Relaxed structures from a DFT study of these cases:
- the reaction SiMe3(OMe) → C4H11OSi* + H* (by C-H scission, with the H going to the surface's N; SiMe3(OMe) = methoxytrimethylsilane) on bare TiN(100)
- the reaction SiMe3(OMe) → C4H11OSi* + H* (by C-H scission, on the surface's metal atoms; SiMe3(OMe) = methoxytrimethylsilane) on bare TiN(100)
- the reaction SiMe3(OMe) → SiMe3* + OMe* (SiMe3(OMe) = methoxytrimethylsilane) on bare TiN(100)
- methoxytrimethylsilane adsorbed on bare TiN(100)

They can include metastable forms and reference structures, such as a clean host or a free molecule. Learned potentials proposed many of the starting structures, and made any amorphous part.

A slab (C4H12N52OSiTi52), relaxed in r2SCAN+rVV10 with the first 52 atoms held:
122
Lattice="10.77 0 0 0 10.77 0 0 0 27.5" pbc="T T F"
N 0 0 6
Ti 2.071 0.414 6
N 4.142 0.828 6
Ti 6.214 1.243 6
N 8.285 1.657 6
Ti 10.356 2.071 6
N 1.657 2.485 6
Ti 3.728 2.9 6
N 5.799 3.314 6
Ti 7.87 3.728 6
N 9.942 4.142 6
Ti 1.243 4.557 6
N 3.314 4.971 6
Ti 5.385 5.385 6
N 7.456 5.799 6
Ti 9.527 6.214 6
N 0.828 6.628 6
Ti 2.9 7.042 6
N 4.971 7.456 6
Ti 7.042 7.87 6
N 9.113 8.285 6
Ti 0.414 8.699 6
N 2.485 9.113 6
Ti 4.557 9.527 6
N 6.628 9.942 6
Ti 8.699 10.356 6
Ti 0 0 8.112
N 2.071 0.414 8.112
Ti 4.142 0.828 8.112
N 6.214 1.243 8.112
Ti 8.285 1.657 8.112
N 10.356 2.071 8.112
Ti 1.657 2.485 8.112
N 3.728 2.9 8.112
Ti 5.799 3.314 8.112
N 7.87 3.728 8.112
Ti 9.942 4.142 8.112
N 1.243 4.557 8.112
Ti 3.314 4.971 8.112
N 5.385 5.385 8.112
Ti 7.456 5.799 8.112
N 9.527 6.214 8.112
Ti 0.828 6.628 8.112
N 2.9 7.042 8.112
Ti 4.971 7.456 8.112
N 7.042 7.87 8.112
Ti 9.113 8.285 8.112
N 0.414 8.699 8.112
Ti 2.485 9.113 8.112
N 4.557 9.527 8.112
Ti 6.628 9.942 8.112
N 8.699 10.356 8.112
Ti 2.073 0.414 10.225
N 4.143 0.828 10.241
Ti 6.216 1.234 10.233
N 8.285 1.655 10.237
Ti 10.356 2.066 10.225
N 1.657 2.485 10.24
Ti 3.728 2.9 10.226
N 5.8 3.313 10.241
Ti 7.869 3.731 10.222
N 9.94 4.144 10.24
Ti 1.243 4.557 10.227
N 3.314 4.971 10.239
Ti 5.384 5.387 10.224
N 7.456 5.802 10.244
Ti 9.525 6.229 10.234
N 0.827 6.628 10.235
Ti 2.895 7.043 10.225
N 4.973 7.457 10.241
Ti 7.055 7.88 10.241
Ti 0.399 8.696 10.233
N 2.485 9.113 10.242
Ti 4.567 9.528 10.229
N 6.63 9.94 10.235
Ti 8.696 10.34 10.245
N 0 10.767 10.241
N 9.113 8.285 10.255
Ti 0.005 0.003 12.235
Ti 4.139 0.83 12.235
Ti 8.286 1.666 12.226
Ti 1.656 2.486 12.236
Ti 5.798 3.315 12.235
Ti 9.941 4.139 12.23
Ti 3.314 4.969 12.235
Ti 7.452 5.796 12.237
Ti 0.834 6.627 12.227
Ti 4.964 7.451 12.232
Ti 2.491 9.115 12.232
Ti 9.115 8.285 12.326
Ti 6.623 9.941 12.251
N 2.073 0.417 12.395
N 6.212 1.25 12.391
N 10.356 2.073 12.394
N 3.727 2.9 12.393
N 7.87 3.728 12.393
N 1.242 4.556 12.396
N 5.383 5.383 12.393
N 9.527 6.202 12.376
N 2.899 7.042 12.396
N 7.033 7.862 12.384
N 0.427 8.703 12.377
N 4.552 9.527 12.392
N 8.702 10.365 12.389
H 6.9 0.007 14.526
H 6.497 9.028 14.615
H 10.345 6.516 14.651
O 9.245 8.243 14.691
H 9.801 0.693 14.788
H 0.525 7.995 14.981
C 10.355 7.472 15.177
C 6.93 9.879 15.154
C 9.826 0.128 15.725
Si 8.653 9.45 15.715
H 0.086 10.571 15.895
H 6.275 10.077 16.006
H 10.255 7.281 16.247
H 9.571 0.824 16.529
C 8.541 8.749 17.445
H 8.012 7.792 17.457
H 9.51 8.609 17.927
H 7.969 9.444 18.066

A slab (C4H12N52OSiTi52), relaxed in r2SCAN+rVV10 with the first 52 atoms held:
122
Lattice="10.77 0 0 0 10.77 0 0 0 27.5" pbc="T T F"
N 0 0 6
Ti 2.071 0.414 6
N 4.142 0.828 6
Ti 6.214 1.243 6
N 8.285 1.657 6
Ti 10.356 2.071 6
N 1.657 2.485 6
Ti 3.728 2.9 6
N 5.799 3.314 6
Ti 7.87 3.728 6
N 9.942 4.142 6
Ti 1.243 4.557 6
N 3.314 4.971 6
Ti 5.385 5.385 6
N 7.456 5.799 6
Ti 9.527 6.214 6
N 0.828 6.628 6
Ti 2.9 7.042 6
N 4.971 7.456 6
Ti 7.042 7.87 6
N 9.113 8.285 6
Ti 0.414 8.699 6
N 2.485 9.113 6
Ti 4.557 9.527 6
N 6.628 9.942 6
Ti 8.699 10.356 6
Ti 0 0 8.112
N 2.071 0.414 8.112
Ti 4.142 0.828 8.112
N 6.214 1.243 8.112
Ti 8.285 1.657 8.112
N 10.356 2.071 8.112
Ti 1.657 2.485 8.112
N 3.728 2.9 8.112
Ti 5.799 3.314 8.112
N 7.87 3.728 8.112
Ti 9.942 4.142 8.112
N 1.243 4.557 8.112
Ti 3.314 4.971 8.112
N 5.385 5.385 8.112
Ti 7.456 5.799 8.112
N 9.527 6.214 8.112
Ti 0.828 6.628 8.112
N 2.9 7.042 8.112
Ti 4.971 7.456 8.112
N 7.042 7.87 8.112
Ti 9.113 8.285 8.112
N 0.414 8.699 8.112
Ti 2.485 9.113 8.112
N 4.557 9.527 8.112
Ti 6.628 9.942 8.112
N 8.699 10.356 8.112
N 0 0 10.24
Ti 2.071 0.419 10.224
N 4.141 0.831 10.237
Ti 6.21 1.25 10.233
N 8.283 1.658 10.24
Ti 10.355 2.072 10.226
N 1.657 2.488 10.24
Ti 3.731 2.916 10.245
N 5.798 3.314 10.235
Ti 7.861 3.728 10.23
N 9.943 4.142 10.242
Ti 1.26 4.559 10.233
Ti 5.372 5.374 10.242
N 7.454 5.798 10.241
Ti 9.531 6.212 10.225
N 0.829 6.626 10.234
Ti 2.901 7.027 10.234
N 4.971 7.453 10.244
Ti 7.043 7.868 10.223
N 9.114 8.284 10.239
Ti 0.416 8.698 10.228
N 2.487 9.111 10.24
Ti 4.558 9.525 10.221
N 6.627 9.942 10.24
Ti 8.699 10.356 10.226
N 3.315 4.971 10.256
Ti 4.141 0.82 12.226
Ti 8.288 1.655 12.235
Ti 1.652 2.481 12.234
Ti 9.937 4.14 12.232
Ti 7.463 5.804 12.232
Ti 0.821 6.629 12.227
Ti 4.975 7.459 12.237
Ti 9.114 8.285 12.235
Ti 2.486 9.117 12.23
Ti 6.629 9.94 12.234
Ti 0.001 10.768 12.235
Ti 5.805 3.314 12.251
Ti 3.312 4.969 12.326
N 2.071 0.412 12.393
N 6.215 1.235 12.391
N 10.355 2.069 12.396
N 3.725 2.89 12.389
N 7.875 3.728 12.392
N 1.231 4.553 12.377
N 5.394 5.394 12.385
N 9.528 6.213 12.396
N 2.901 7.053 12.375
N 7.044 7.872 12.392
N 0.415 8.699 12.396
N 4.557 9.527 12.393
N 8.7 10.355 12.392
H 5.505 2.46 14.542
H 5.916 4.208 14.627
H 2.073 6.741 14.626
O 3.178 5.018 14.694
H 2.582 1.802 14.77
H 1.132 5.269 15.013
C 5.474 3.361 15.167
C 2.075 5.799 15.177
C 2.559 2.366 15.708
Si 3.749 3.799 15.714
H 1.532 2.706 15.872
H 6.122 3.163 16.025
H 2.194 6.021 16.239
H 2.798 1.664 16.513
C 3.849 4.485 17.451
H 4.396 5.431 17.481
H 2.874 4.64 17.917
H 4.395 3.773 18.076

A slab (C4H12N52OSiTi52), relaxed in r2SCAN+rVV10 with the first 52 atoms held:
122
Lattice="10.77 0 0 0 10.77 0 0 0 27.5" pbc="T T F"
N 0 0 6
Ti 2.071 0.414 6
N 4.142 0.828 6
Ti 6.214 1.243 6
N 8.285 1.657 6
Ti 10.356 2.071 6
N 1.657 2.485 6
Ti 3.728 2.9 6
N 5.799 3.314 6
Ti 7.87 3.728 6
N 9.942 4.142 6
Ti 1.243 4.557 6
N 3.314 4.971 6
Ti 5.385 5.385 6
N 7.456 5.799 6
Ti 9.527 6.214 6
N 0.828 6.628 6
Ti 2.9 7.042 6
N 4.971 7.456 6
Ti 7.042 7.87 6
N 9.113 8.285 6
Ti 0.414 8.699 6
N 2.485 9.113 6
Ti 4.557 9.527 6
N 6.628 9.942 6
Ti 8.699 10.356 6
Ti 0 0 8.112
N 2.071 0.414 8.112
Ti 4.142 0.828 8.112
N 6.214 1.243 8.112
Ti 8.285 1.657 8.112
N 10.356 2.071 8.112
Ti 1.657 2.485 8.112
N 3.728 2.9 8.112
Ti 5.799 3.314 8.112
N 7.87 3.728 8.112
Ti 9.942 4.142 8.112
N 1.243 4.557 8.112
Ti 3.314 4.971 8.112
N 5.385 5.385 8.112
Ti 7.456 5.799 8.112
N 9.527 6.214 8.112
Ti 0.828 6.628 8.112
N 2.9 7.042 8.112
Ti 4.971 7.456 8.112
N 7.042 7.87 8.112
Ti 9.113 8.285 8.112
N 0.414 8.699 8.112
Ti 2.485 9.113 8.112
N 4.557 9.527 8.112
Ti 6.628 9.942 8.112
N 8.699 10.356 8.112
Ti 2.071 0.414 10.226
N 4.142 0.828 10.241
Ti 6.214 1.244 10.225
N 8.285 1.658 10.242
Ti 10.356 2.068 10.226
N 1.657 2.486 10.24
Ti 3.728 2.899 10.226
N 5.8 3.315 10.241
Ti 7.869 3.738 10.232
N 9.941 4.143 10.24
Ti 1.242 4.557 10.225
N 3.316 4.971 10.241
Ti 5.393 5.386 10.232
N 7.457 5.8 10.24
Ti 9.52 6.219 10.24
N 0.827 6.627 10.24
Ti 2.899 7.041 10.225
N 4.972 7.457 10.241
Ti 7.05 7.865 10.24
N 9.113 8.284 10.24
Ti 0.408 8.695 10.232
N 2.485 9.113 10.241
Ti 4.559 9.528 10.224
N 6.629 9.94 10.242
Ti 8.7 10.349 10.23
N 0 10.768 10.241
Ti 0.001 0.001 12.237
Ti 4.141 0.828 12.236
Ti 8.285 1.657 12.236
Ti 1.659 2.484 12.235
Ti 5.798 3.311 12.237
Ti 9.948 4.14 12.233
Ti 3.315 4.97 12.236
Ti 0.834 6.623 12.234
Ti 4.966 7.459 12.235
Ti 2.486 9.113 12.236
Ti 6.624 9.945 12.235
Ti 7.452 5.797 12.259
Ti 9.114 8.288 12.259
N 2.071 0.415 12.391
N 6.213 1.243 12.392
N 10.357 2.071 12.392
N 3.729 2.899 12.392
N 7.872 3.722 12.385
N 1.245 4.554 12.391
N 5.38 5.384 12.387
N 9.533 6.21 12.388
N 2.9 7.042 12.393
N 7.036 7.875 12.394
N 0.421 8.7 12.386
N 4.555 9.529 12.391
N 8.698 10.361 12.386
H 8.059 5.168 14.563
H 9.924 7.982 14.563
H 6.747 6.361 14.792
H 8.313 8.721 14.791
H 10.345 4.602 15.198
H 0.536 6.098 15.17
C 7.49 5.741 15.307
C 9.173 8.282 15.307
C 0.082 5.345 15.83
H 6.948 5.008 15.909
H 9.635 9.068 15.908
Si 8.644 6.805 16.325
H 0.883 4.841 16.373
O 9.974 5.926 16.766
H 6.942 7.927 17.709
C 7.84 7.338 17.909
H 7.548 6.474 18.51
H 8.517 7.95 18.506

A slab (C4H12N52OSiTi52), relaxed in r2SCAN+rVV10 with the first 52 atoms held:
122
Lattice="10.77 0 0 0 10.77 0 0 0 27.5" pbc="T T F"
N 0 0 6
Ti 2.071 0.414 6
N 4.142 0.828 6
Ti 6.214 1.243 6
N 8.285 1.657 6
Ti 10.356 2.071 6
N 1.657 2.485 6
Ti 3.728 2.9 6
N 5.799 3.314 6
Ti 7.87 3.728 6
N 9.942 4.142 6
Ti 1.243 4.557 6
N 3.314 4.971 6
Ti 5.385 5.385 6
N 7.456 5.799 6
Ti 9.527 6.214 6
N 0.828 6.628 6
Ti 2.9 7.042 6
N 4.971 7.456 6
Ti 7.042 7.87 6
N 9.113 8.285 6
Ti 0.414 8.699 6
N 2.485 9.113 6
Ti 4.557 9.527 6
N 6.628 9.942 6
Ti 8.699 10.356 6
Ti 0 0 8.112
N 2.071 0.414 8.112
Ti 4.142 0.828 8.112
N 6.214 1.243 8.112
Ti 8.285 1.657 8.112
N 10.356 2.071 8.112
Ti 1.657 2.485 8.112
N 3.728 2.9 8.112
Ti 5.799 3.314 8.112
N 7.87 3.728 8.112
Ti 9.942 4.142 8.112
N 1.243 4.557 8.112
Ti 3.314 4.971 8.112
N 5.385 5.385 8.112
Ti 7.456 5.799 8.112
N 9.527 6.214 8.112
Ti 0.828 6.628 8.112
N 2.9 7.042 8.112
Ti 4.971 7.456 8.112
N 7.042 7.87 8.112
Ti 9.113 8.285 8.112
N 0.414 8.699 8.112
Ti 2.485 9.113 8.112
N 4.557 9.527 8.112
Ti 6.628 9.942 8.112
N 8.699 10.356 8.112
Ti 2.055 0.418 10.245
N 4.139 0.828 10.237
Ti 6.216 1.243 10.222
N 8.288 1.658 10.244
Ti 10.366 2.058 10.241
N 1.656 2.484 10.235
Ti 3.721 2.897 10.232
N 5.799 3.313 10.241
Ti 7.873 3.729 10.223
N 9.943 4.14 10.241
Ti 1.243 4.546 10.229
N 3.313 4.97 10.24
Ti 5.385 5.385 10.226
N 7.457 5.8 10.239
Ti 9.529 6.218 10.225
N 0.829 6.629 10.242
Ti 2.899 7.041 10.225
N 4.97 7.456 10.24
Ti 7.042 7.872 10.227
N 9.114 8.286 10.234
Ti 0.412 8.715 10.234
N 2.483 9.114 10.24
Ti 4.552 9.527 10.224
N 6.63 9.943 10.24
Ti 8.714 10.358 10.234
N 0 0.001 10.255
Ti 4.15 0.827 12.226
Ti 8.282 1.661 12.237
Ti 5.801 3.314 12.235
Ti 9.936 4.149 12.231
Ti 3.316 4.974 12.235
Ti 7.454 5.799 12.234
Ti 0.83 6.622 12.232
Ti 4.973 7.457 12.235
Ti 9.112 8.278 12.227
Ti 2.489 9.107 12.236
Ti 6.624 9.942 12.23
Ti 1.657 2.491 12.252
Ti 0.001 10.768 12.326
N 2.08 0.411 12.39
N 6.214 1.243 12.393
N 10.347 2.081 12.384
N 3.736 2.901 12.391
N 7.868 3.731 12.392
N 1.243 4.561 12.392
N 5.386 5.386 12.393
N 9.527 6.214 12.396
N 2.902 7.04 12.395
N 7.042 7.871 12.396
N 0.418 8.686 12.378
N 4.559 9.527 12.393
N 8.688 10.357 12.375
H 2.499 2.212 14.541
H 0.747 2.607 14.61
H 9 9.531 14.636
O 10.72 10.64 14.693
H 3.177 10.084 14.773
H 10.477 8.59 14.999
C 1.594 2.177 15.158
C 9.948 9.531 15.178
Si 1.165 0.452 15.713
C 2.607 10.043 15.706
H 2.273 9.011 15.853
H 1.778 2.834 16.013
H 9.738 9.641 16.243
H 3.301 10.277 16.518
C 0.477 0.554 17.448
H 10.297 1.094 17.475
H 0.329 10.35 17.918
H 1.185 1.107 18.07

A slab (C4H12N52OSiTi52), relaxed in r2SCAN+rVV10 with the first 52 atoms held:
122
Lattice="10.77 0 0 0 10.77 0 0 0 27.5" pbc="T T F"
N 0 0 6
Ti 2.071 0.414 6
N 4.142 0.828 6
Ti 6.214 1.243 6
N 8.285 1.657 6
Ti 10.356 2.071 6
N 1.657 2.485 6
Ti 3.728 2.9 6
N 5.799 3.314 6
Ti 7.87 3.728 6
N 9.942 4.142 6
Ti 1.243 4.557 6
N 3.314 4.971 6
Ti 5.385 5.385 6
N 7.456 5.799 6
Ti 9.527 6.214 6
N 0.828 6.628 6
Ti 2.9 7.042 6
N 4.971 7.456 6
Ti 7.042 7.87 6
N 9.113 8.285 6
Ti 0.414 8.699 6
N 2.485 9.113 6
Ti 4.557 9.527 6
N 6.628 9.942 6
Ti 8.699 10.356 6
Ti 0 0 8.112
N 2.071 0.414 8.112
Ti 4.142 0.828 8.112
N 6.214 1.243 8.112
Ti 8.285 1.657 8.112
N 10.356 2.071 8.112
Ti 1.657 2.485 8.112
N 3.728 2.9 8.112
Ti 5.799 3.314 8.112
N 7.87 3.728 8.112
Ti 9.942 4.142 8.112
N 1.243 4.557 8.112
Ti 3.314 4.971 8.112
N 5.385 5.385 8.112
Ti 7.456 5.799 8.112
N 9.527 6.214 8.112
Ti 0.828 6.628 8.112
N 2.9 7.042 8.112
Ti 4.971 7.456 8.112
N 7.042 7.87 8.112
Ti 9.113 8.285 8.112
N 0.414 8.699 8.112
Ti 2.485 9.113 8.112
N 4.557 9.527 8.112
Ti 6.628 9.942 8.112
N 8.699 10.356 8.112
Ti 2.055 0.412 10.233
N 4.141 0.828 10.242
Ti 6.223 1.244 10.229
N 8.286 1.656 10.235
Ti 10.353 2.054 10.246
N 1.656 2.483 10.24
Ti 3.729 2.899 10.226
N 5.8 3.313 10.241
Ti 7.872 3.72 10.232
N 9.942 4.139 10.237
Ti 1.243 4.552 10.224
N 3.314 4.97 10.24
Ti 5.386 5.385 10.226
N 7.457 5.799 10.241
Ti 9.527 6.216 10.221
N 0.827 6.63 10.24
Ti 2.898 7.042 10.227
N 4.97 7.457 10.239
Ti 7.041 7.873 10.223
N 9.113 8.288 10.244
Ti 0.412 8.714 10.235
N 2.484 9.114 10.234
Ti 4.553 9.528 10.225
N 6.63 9.943 10.241
Ti 8.712 10.366 10.241
N -0.001 0 10.256
Ti 4.147 0.831 12.233
Ti 1.662 2.489 12.235
Ti 5.796 3.316 12.236
Ti 9.943 4.151 12.225
Ti 3.313 4.972 12.235
Ti 7.456 5.801 12.235
Ti 0.828 6.624 12.231
Ti 4.971 7.454 12.235
Ti 9.108 8.282 12.237
Ti 2.492 9.112 12.226
Ti 6.622 9.937 12.232
Ti 0.002 0 12.327
Ti 8.28 1.657 12.251
N 2.084 0.417 12.377
N 6.209 1.243 12.393
N 10.358 2.081 12.39
N 3.729 2.902 12.396
N 7.869 3.735 12.391
N 1.242 4.559 12.392
N 5.384 5.386 12.393
N 9.527 6.214 12.393
N 2.899 7.041 12.396
N 7.04 7.868 12.392
N 0.413 8.688 12.375
N 4.557 9.527 12.396
N 8.69 10.348 12.385
H 8.567 2.506 14.536
H 8.169 0.757 14.635
H 1.261 9.016 14.625
H 0.714 3.189 14.749
O 0.137 10.727 14.696
H 2.183 10.491 15.036
C 8.607 1.61 15.167
C 1.242 9.953 15.185
Si 10.337 1.184 15.708
C 0.75 2.625 15.686
H 1.78 2.291 15.841
H 7.963 1.809 16.027
H 1.112 9.72 16.243
H 0.515 3.326 16.493
C 10.253 0.515 17.453
H 9.718 10.332 17.495
H 0.461 0.378 17.916
H 9.7 1.227 18.071

A slab (C4H12N52OSiTi52), relaxed in r2SCAN+rVV10 with the first 52 atoms held:
122
Lattice="10.77 0 0 0 10.77 0 0 0 27.5" pbc="T T F"
N 0 0 6
Ti 2.071 0.414 6
N 4.142 0.828 6
Ti 6.214 1.243 6
N 8.285 1.657 6
Ti 10.356 2.071 6
N 1.657 2.485 6
Ti 3.728 2.9 6
N 5.799 3.314 6
Ti 7.87 3.728 6
N 9.942 4.142 6
Ti 1.243 4.557 6
N 3.314 4.971 6
Ti 5.385 5.385 6
N 7.456 5.799 6
Ti 9.527 6.214 6
N 0.828 6.628 6
Ti 2.9 7.042 6
N 4.971 7.456 6
Ti 7.042 7.87 6
N 9.113 8.285 6
Ti 0.414 8.699 6
N 2.485 9.113 6
Ti 4.557 9.527 6
N 6.628 9.942 6
Ti 8.699 10.356 6
Ti 0 0 8.112
N 2.071 0.414 8.112
Ti 4.142 0.828 8.112
N 6.214 1.243 8.112
Ti 8.285 1.657 8.112
N 10.356 2.071 8.112
Ti 1.657 2.485 8.112
N 3.728 2.9 8.112
Ti 5.799 3.314 8.112
N 7.87 3.728 8.112
Ti 9.942 4.142 8.112
N 1.243 4.557 8.112
Ti 3.314 4.971 8.112
N 5.385 5.385 8.112
Ti 7.456 5.799 8.112
N 9.527 6.214 8.112
Ti 0.828 6.628 8.112
N 2.9 7.042 8.112
Ti 4.971 7.456 8.112
N 7.042 7.87 8.112
Ti 9.113 8.285 8.112
N 0.414 8.699 8.112
Ti 2.485 9.113 8.112
N 4.557 9.527 8.112
Ti 6.628 9.942 8.112
N 8.699 10.356 8.112
Ti 2.064 0.392 10.237
N 4.14 0.827 10.234
Ti 6.215 1.244 10.216
N 8.285 1.654 10.234
Ti 10.359 2.055 10.231
N 1.657 2.484 10.238
Ti 3.729 2.896 10.214
N 5.798 3.314 10.232
Ti 7.867 3.733 10.213
N 9.941 4.142 10.236
Ti 1.242 4.57 10.232
N 3.313 4.974 10.236
Ti 5.382 5.383 10.214
N 7.458 5.801 10.235
Ti 9.534 6.239 10.222
N 0.826 6.63 10.245
Ti 2.881 7.056 10.237
N 4.973 7.456 10.236
Ti 7.067 7.876 10.232
Ti 4.539 9.523 10.227
N 6.628 9.941 10.237
Ti 8.718 10.339 10.223
N 0.003 10.765 10.244
N 9.12 8.288 10.259
Ti 0.413 8.697 10.285
N 2.479 9.11 10.252
Ti 4.146 0.849 12.224
Ti 8.261 1.667 12.222
Ti 1.668 2.507 12.229
Ti 5.797 3.315 12.227
Ti 9.929 4.113 12.224
Ti 3.332 4.968 12.228
Ti 7.457 5.777 12.226
Ti 4.997 7.444 12.224
Ti 6.605 9.957 12.226
Ti 10.753 0.093 12.26
N 9.521 6.186 12.336
Ti 0.832 6.532 12.26
Ti 2.577 9.122 12.297
N 8.681 10.377 12.341
N 2.075 0.434 12.364
N 6.21 1.25 12.385
N 10.349 2.077 12.398
N 3.733 2.902 12.385
N 7.863 3.726 12.385
N 1.245 4.548 12.4
N 5.386 5.378 12.384
N 2.911 7.025 12.365
N 7.028 7.864 12.403
Ti 9.011 8.273 12.37
N 4.572 9.534 12.383
N 0.439 8.701 12.585
O 9.334 8.34 14.337
Si 0.527 8.735 14.371
H 3.198 8.321 14.64
H 2.887 10.079 14.612
H 9.873 0.071 14.693
H 10.757 6.268 14.685
C 2.448 9.098 14.817
H 0.819 0.39 15.088
C 0.02 10.417 15.12
C 0.638 7.006 15.169
H 1.654 6.614 15.25
H 7.59 7.816 15.285
H 7.976 9.55 15.33
C 8.41 8.539 15.367
H 2.301 9.091 15.904
H 0.242 7.086 16.188
H 10.556 10.258 16.179
H 8.885 8.411 16.347

A slab (C4H12N52OSiTi52), relaxed in r2SCAN+rVV10 with the first 52 atoms held:
122
Lattice="10.77 0 0 0 10.77 0 0 0 27.5" pbc="T T F"
N 0 0 6
Ti 2.071 0.414 6
N 4.142 0.828 6
Ti 6.214 1.243 6
N 8.285 1.657 6
Ti 10.356 2.071 6
N 1.657 2.485 6
Ti 3.728 2.9 6
N 5.799 3.314 6
Ti 7.87 3.728 6
N 9.942 4.142 6
Ti 1.243 4.557 6
N 3.314 4.971 6
Ti 5.385 5.385 6
N 7.456 5.799 6
Ti 9.527 6.214 6
N 0.828 6.628 6
Ti 2.9 7.042 6
N 4.971 7.456 6
Ti 7.042 7.87 6
N 9.113 8.285 6
Ti 0.414 8.699 6
N 2.485 9.113 6
Ti 4.557 9.527 6
N 6.628 9.942 6
Ti 8.699 10.356 6
Ti 0 0 8.112
N 2.071 0.414 8.112
Ti 4.142 0.828 8.112
N 6.214 1.243 8.112
Ti 8.285 1.657 8.112
N 10.356 2.071 8.112
Ti 1.657 2.485 8.112
N 3.728 2.9 8.112
Ti 5.799 3.314 8.112
N 7.87 3.728 8.112
Ti 9.942 4.142 8.112
N 1.243 4.557 8.112
Ti 3.314 4.971 8.112
N 5.385 5.385 8.112
Ti 7.456 5.799 8.112
N 9.527 6.214 8.112
Ti 0.828 6.628 8.112
N 2.9 7.042 8.112
Ti 4.971 7.456 8.112
N 7.042 7.87 8.112
Ti 9.113 8.285 8.112
N 0.414 8.699 8.112
Ti 2.485 9.113 8.112
N 4.557 9.527 8.112
Ti 6.628 9.942 8.112
N 8.699 10.356 8.112
Ti 2.064 0.392 10.24
N 4.141 0.829 10.232
Ti 6.217 1.246 10.215
N 8.287 1.652 10.236
Ti 10.358 2.053 10.236
N 1.656 2.484 10.239
Ti 3.728 2.897 10.212
N 5.799 3.314 10.231
Ti 7.87 3.732 10.214
N 9.941 4.143 10.239
Ti 1.239 4.57 10.235
N 3.311 4.973 10.235
Ti 5.382 5.381 10.212
N 7.459 5.8 10.234
Ti 9.534 6.246 10.228
N 0.824 6.631 10.246
Ti 2.878 7.054 10.236
N 4.974 7.456 10.231
Ti 7.072 7.876 10.213
N 2.48 9.11 10.233
Ti 4.543 9.525 10.224
N 6.63 9.942 10.233
Ti 8.721 10.331 10.226
N 0.003 10.764 10.248
N 9.12 8.287 10.282
Ti 0.408 8.696 10.264
Ti 4.149 0.855 12.22
Ti 8.261 1.67 12.223
Ti 1.668 2.503 12.232
Ti 5.798 3.315 12.227
Ti 9.93 4.113 12.23
Ti 3.333 4.967 12.227
Ti 7.453 5.77 12.222
Ti 4.99 7.438 12.213
Ti 6.602 9.963 12.221
Ti 10.747 0.088 12.263
Ti 0.832 6.532 12.26
N 7.009 7.858 12.343
Ti 2.596 9.133 12.26
N 8.685 10.372 12.341
N 2.078 0.429 12.38
N 6.211 1.25 12.385
N 10.349 2.072 12.404
N 3.733 2.903 12.385
N 7.863 3.725 12.385
N 1.244 4.549 12.403
N 5.385 5.378 12.383
N 9.519 6.196 12.357
N 2.91 7.028 12.368
N 4.576 9.534 12.376
Ti 8.978 8.261 12.482
N 0.455 8.7 12.669
O 8.835 8.336 14.379
Si 0.747 8.737 14.409
H 3.17 9.816 14.498
H 9.878 10.651 14.683
H 1.223 6.32 14.807
H 3.194 8.074 14.852
C 2.589 8.98 14.9
H 7.612 9.933 14.875
H 6.874 8.317 15.009
H 10.257 6.653 15.085
C 7.814 8.876 15.142
C 0.493 7.046 15.197
C 10.768 10.275 15.198
H 0.741 0.305 15.273
H 2.467 9.229 15.961
H 8.067 8.859 16.211
H 10.435 10.04 16.214
H 0.725 7.122 16.265
